Relaxed structures from a DFT study of CH3CH2CO adsorbed on Co(0001)

They can include metastable forms and reference structures, such as a clean host or a free molecule. Learned potentials proposed many of the starting structures, and made any amorphous part.

A slab (C3Co64H5O, net moment 103.3 μB), relaxed in rev-vdW-DF2 with the first 32 atoms held:
73
Lattice="9.913 0 0 -4.9565 8.5849 0 0 0 25" pbc="T T F"
Co 0 1.431 6
Co 2.478 1.431 6
Co 4.957 1.431 6
Co 7.435 1.431 6
Co -1.239 3.577 6
Co 1.239 3.577 6
Co 3.717 3.577 6
Co 6.196 3.577 6
Co -2.478 5.723 6
Co 0 5.723 6
Co 2.478 5.723 6
Co 4.957 5.723 6
Co -3.717 7.87 6
Co -1.239 7.87 6
Co 1.239 7.87 6
Co 3.717 7.87 6
Co 1.239 0.715 8.001
Co 3.717 0.715 8.001
Co 6.196 0.715 8.001
Co 8.674 0.715 8.001
Co 0 2.862 8.001
Co 2.478 2.862 8.001
Co 4.957 2.862 8.001
Co 7.435 2.862 8.001
Co -1.239 5.008 8.001
Co 1.239 5.008 8.001
Co 3.717 5.008 8.001
Co 6.196 5.008 8.001
Co -2.478 7.154 8.001
Co 0 7.154 8.001
Co 2.478 7.154 8.001
Co 4.957 7.154 8.001
Co 0.01 1.434 10.048
Co 2.487 1.425 10.034
Co 4.966 1.425 10.036
Co 7.442 1.439 10.05
Co 3.727 3.57 10.033
Co 6.212 3.573 10.046
Co -2.477 5.713 10.023
Co 0.007 5.715 10.028
Co 2.486 5.714 10.039
Co 4.96 5.714 10.043
Co -3.711 7.864 10.035
Co -1.233 7.863 10.031
Co 1.251 7.867 10.027
Co 3.725 7.861 10.035
Co -1.231 3.574 10.075
Co 1.239 3.564 10.052
Co 1.259 0.701 11.975
Co 3.722 0.712 11.974
Co 6.194 0.7 11.97
Co 8.689 0.665 11.957
Co 2.487 2.85 11.975
Co 4.962 2.855 11.972
Co 1.256 5.015 11.972
Co 3.724 4.991 11.981
Co 6.2 5.017 11.977
Co -1.229 5.064 12.026
Co -2.466 7.147 11.973
Co 2.479 7.143 11.974
Co 4.971 7.142 11.98
Co 0.008 7.16 11.961
Co 0.03 2.848 12.079
Co 7.408 2.836 12.055
C -0.77 4.122 13.575
O -1.327 2.926 13.667
H 0.388 5.587 14.619
C -0.159 4.659 14.85
H 1.601 3.378 14.948
H -1.012 4.946 15.494
C 0.737 3.649 15.575
H 0.185 2.73 15.813
H 1.115 4.086 16.509

A slab (C3Co64H5O, net moment 103.3 μB), relaxed in rev-vdW-DF2 with the first 32 atoms held:
73
Lattice="9.913 0 0 -4.9565 8.5849 0 0 0 25" pbc="T T F"
Co 0 1.431 6
Co 2.478 1.431 6
Co 4.957 1.431 6
Co 7.435 1.431 6
Co -1.239 3.577 6
Co 1.239 3.577 6
Co 3.717 3.577 6
Co 6.196 3.577 6
Co -2.478 5.723 6
Co 0 5.723 6
Co 2.478 5.723 6
Co 4.957 5.723 6
Co -3.717 7.87 6
Co -1.239 7.87 6
Co 1.239 7.87 6
Co 3.717 7.87 6
Co 1.239 0.715 8.001
Co 3.717 0.715 8.001
Co 6.196 0.715 8.001
Co 8.674 0.715 8.001
Co 0 2.862 8.001
Co 2.478 2.862 8.001
Co 4.957 2.862 8.001
Co 7.435 2.862 8.001
Co -1.239 5.008 8.001
Co 1.239 5.008 8.001
Co 3.717 5.008 8.001
Co 6.196 5.008 8.001
Co -2.478 7.154 8.001
Co 0 7.154 8.001
Co 2.478 7.154 8.001
Co 4.957 7.154 8.001
Co 0.01 1.433 10.043
Co 2.49 1.419 10.045
Co 4.953 1.421 10.05
Co 7.446 1.429 10.035
Co -1.226 3.576 10.041
Co 1.25 3.573 10.032
Co 3.727 3.572 10.036
Co 6.204 3.569 10.027
Co -2.467 5.72 10.028
Co 2.488 5.719 10.034
Co 4.965 5.721 10.031
Co -3.708 7.875 10.02
Co 1.242 7.859 10.049
Co 3.725 7.867 10.035
Co 0.011 5.73 10.054
Co -1.231 7.865 10.073
Co 1.233 0.707 11.976
Co 6.246 0.727 11.958
Co 8.692 0.709 11.98
Co 0.019 2.864 11.981
Co 2.488 2.86 11.972
Co 4.969 2.87 11.971
Co 7.445 2.866 11.974
Co -1.237 4.991 11.978
Co 1.255 5.005 11.976
Co 3.723 5.006 11.974
Co 6.194 4.997 11.961
Co -2.522 7.117 12.014
Co 2.501 7.144 11.976
Co 4.97 7.147 11.972
Co 3.725 0.751 12.056
Co 0.027 7.134 12.085
C -1.469 7.18 13.561
O -0.729 8.272 13.669
H -1.878 5.34 14.585
C -1.652 6.389 14.835
H -3.742 6.938 15.137
H -0.699 6.417 15.392
C -2.787 6.985 15.682
H -2.58 8.037 15.925
H -2.892 6.424 16.62

A slab (C3Co64H5O, net moment 103.3 μB), relaxed in rev-vdW-DF2 with the first 32 atoms held:
73
Lattice="9.913 0 0 -4.9565 8.5849 0 0 0 25" pbc="T T F"
Co 0 1.431 6
Co 2.478 1.431 6
Co 4.957 1.431 6
Co 7.435 1.431 6
Co -1.239 3.577 6
Co 1.239 3.577 6
Co 3.717 3.577 6
Co 6.196 3.577 6
Co -2.478 5.723 6
Co 0 5.723 6
Co 2.478 5.723 6
Co 4.957 5.723 6
Co -3.717 7.87 6
Co -1.239 7.87 6
Co 1.239 7.87 6
Co 3.717 7.87 6
Co 1.239 0.715 8.001
Co 3.717 0.715 8.001
Co 6.196 0.715 8.001
Co 8.674 0.715 8.001
Co 0 2.862 8.001
Co 2.478 2.862 8.001
Co 4.957 2.862 8.001
Co 7.435 2.862 8.001
Co -1.239 5.008 8.001
Co 1.239 5.008 8.001
Co 3.717 5.008 8.001
Co 6.196 5.008 8.001
Co -2.478 7.154 8.001
Co 0 7.154 8.001
Co 2.478 7.154 8.001
Co 4.957 7.154 8.001
Co 0.008 1.428 10.031
Co 2.489 1.429 10.028
Co 7.445 1.426 10.034
Co -1.232 3.574 10.035
Co 1.248 3.581 10.023
Co 6.198 3.567 10.049
Co -2.468 5.721 10.035
Co 0.01 5.725 10.043
Co 2.49 5.711 10.046
Co 4.953 5.713 10.05
Co -3.709 7.861 10.027
Co -1.227 7.867 10.039
Co 1.25 7.865 10.033
Co 3.726 7.864 10.036
Co 4.967 1.437 10.052
Co 3.723 3.571 10.075
Co 1.237 0.705 11.961
Co 3.719 0.697 11.971
Co 6.209 0.713 11.975
Co 8.679 0.713 11.974
Co 2.435 2.824 12.025
Co 0.012 2.854 11.973
Co 7.457 2.852 11.975
Co -1.221 5.001 11.98
Co 1.233 4.999 11.977
Co 6.246 5.019 11.958
Co -2.468 7.159 11.974
Co 0.018 7.157 11.981
Co 2.487 7.152 11.972
Co 4.968 7.163 11.97
Co 4.982 2.842 12.08
Co 3.726 5.043 12.054
C 3.477 2.9 13.577
O 4.234 3.978 13.671
H 2.779 1.166 14.618
C 3.314 2.1 14.85
H 5.297 1.202 14.94
H 2.646 2.7 15.497
C 4.637 1.819 15.57
H 5.163 2.753 15.808
H 4.446 1.275 16.505

A slab (C3Co64H5O, net moment 103.9 μB), relaxed in rev-vdW-DF2 with the first 32 atoms held:
73
Lattice="9.913 0 0 -4.9565 8.5849 0 0 0 25" pbc="T T F"
Co 0 1.431 6
Co 2.478 1.431 6
Co 4.957 1.431 6
Co 7.435 1.431 6
Co -1.239 3.577 6
Co 1.239 3.577 6
Co 3.717 3.577 6
Co 6.196 3.577 6
Co -2.478 5.723 6
Co 0 5.723 6
Co 2.478 5.723 6
Co 4.957 5.723 6
Co -3.717 7.87 6
Co -1.239 7.87 6
Co 1.239 7.87 6
Co 3.717 7.87 6
Co 1.239 0.715 8.001
Co 3.717 0.715 8.001
Co 6.196 0.715 8.001
Co 8.674 0.715 8.001
Co 0 2.862 8.001
Co 2.478 2.862 8.001
Co 4.957 2.862 8.001
Co 7.435 2.862 8.001
Co -1.239 5.008 8.001
Co 1.239 5.008 8.001
Co 3.717 5.008 8.001
Co 6.196 5.008 8.001
Co -2.478 7.154 8.001
Co 0 7.154 8.001
Co 2.478 7.154 8.001
Co 4.957 7.154 8.001
Co 0.012 1.424 10.028
Co 2.491 1.42 10.035
Co 4.964 1.43 10.026
Co 7.445 1.428 10.03
Co -1.232 3.57 10.031
Co 1.25 3.573 10.04
Co 3.725 3.582 10.047
Co 6.203 3.573 10.035
Co -2.474 5.717 10.025
Co 4.956 5.715 10.047
Co -3.701 7.864 10.034
Co -1.222 7.859 10.036
Co 3.727 7.862 10.037
Co 0.012 5.716 10.061
Co 2.481 5.721 10.062
Co 1.25 7.863 10.06
Co 1.249 0.71 11.975
Co 3.739 0.698 11.969
Co 6.199 0.747 11.971
Co 8.684 0.725 11.97
Co -0.003 2.848 11.972
Co 2.49 2.819 11.966
Co 4.958 2.863 11.971
Co 7.435 2.861 11.973
Co -1.265 4.989 11.97
Co 3.727 5.002 12.019
Co 6.194 5.005 11.97
Co -2.453 7.143 11.969
Co 2.514 7.245 12.046
Co 4.999 7.165 11.965
Co 1.176 4.932 12.054
Co 0.04 7.129 12.052
C 1.174 6.493 13.495
O 2.325 5.813 13.55
H -0.406 7.287 14.713
C 0.606 6.873 14.845
H 6.547 0.227 14.998
H 0.511 5.937 15.426
C 1.511 7.875 15.572
H 2.522 7.468 15.705
H 1.094 8.112 16.56

A slab (C3Co64H5O, net moment 103.1 μB), relaxed in rev-vdW-DF2 with the first 32 atoms held:
73
Lattice="9.913 0 0 -4.9565 8.5849 0 0 0 25" pbc="T T F"
Co 0 1.431 6
Co 2.478 1.431 6
Co 4.957 1.431 6
Co 7.435 1.431 6
Co -1.239 3.577 6
Co 1.239 3.577 6
Co 3.717 3.577 6
Co 6.196 3.577 6
Co -2.478 5.723 6
Co 0 5.723 6
Co 2.478 5.723 6
Co 4.957 5.723 6
Co -3.717 7.87 6
Co -1.239 7.87 6
Co 1.239 7.87 6
Co 3.717 7.87 6
Co 1.239 0.715 8.001
Co 3.717 0.715 8.001
Co 6.196 0.715 8.001
Co 8.674 0.715 8.001
Co 0 2.862 8.001
Co 2.478 2.862 8.001
Co 4.957 2.862 8.001
Co 7.435 2.862 8.001
Co -1.239 5.008 8.001
Co 1.239 5.008 8.001
Co 3.717 5.008 8.001
Co 6.196 5.008 8.001
Co -2.478 7.154 8.001
Co 0 7.154 8.001
Co 2.478 7.154 8.001
Co 4.957 7.154 8.001
Co 0.007 1.427 10.037
Co 2.483 1.428 10.036
Co 4.965 1.429 10.039
Co 7.441 1.429 10.033
Co -1.231 3.574 10.034
Co 1.246 3.575 10.035
Co 3.724 3.583 10.034
Co 6.204 3.587 10.043
Co -2.482 5.712 10.046
Co 0.007 5.723 10.032
Co 2.493 5.72 10.029
Co -3.713 7.865 10.041
Co -1.232 7.868 10.036
Co 1.245 7.87 10.039
Co 3.723 7.864 10.04
Co 4.963 5.708 10.066
Co 1.243 0.72 11.981
Co 3.719 0.716 11.982
Co 6.203 0.716 11.98
Co 8.678 0.719 11.978
Co 4.95 2.845 11.962
Co 7.451 2.849 11.967
Co 0.008 2.858 11.976
Co 2.48 2.857 11.973
Co -1.219 5.003 11.968
Co 1.251 5.006 11.972
Co -2.459 7.169 11.967
Co 0.005 7.155 11.972
Co 2.475 7.16 11.971
Co 4.946 7.168 11.978
Co 3.705 5.003 12.077
Co 6.231 4.998 12.065
C 4.356 5.141 13.814
O 5.623 5.185 13.937
H 1.524 4.897 14.407
H 2.015 6.587 14.71
C 3.576 5.12 15.115
C 2.12 5.551 15.07
H 3.655 4.074 15.467
H 4.151 5.731 15.833
H 1.672 5.492 16.073
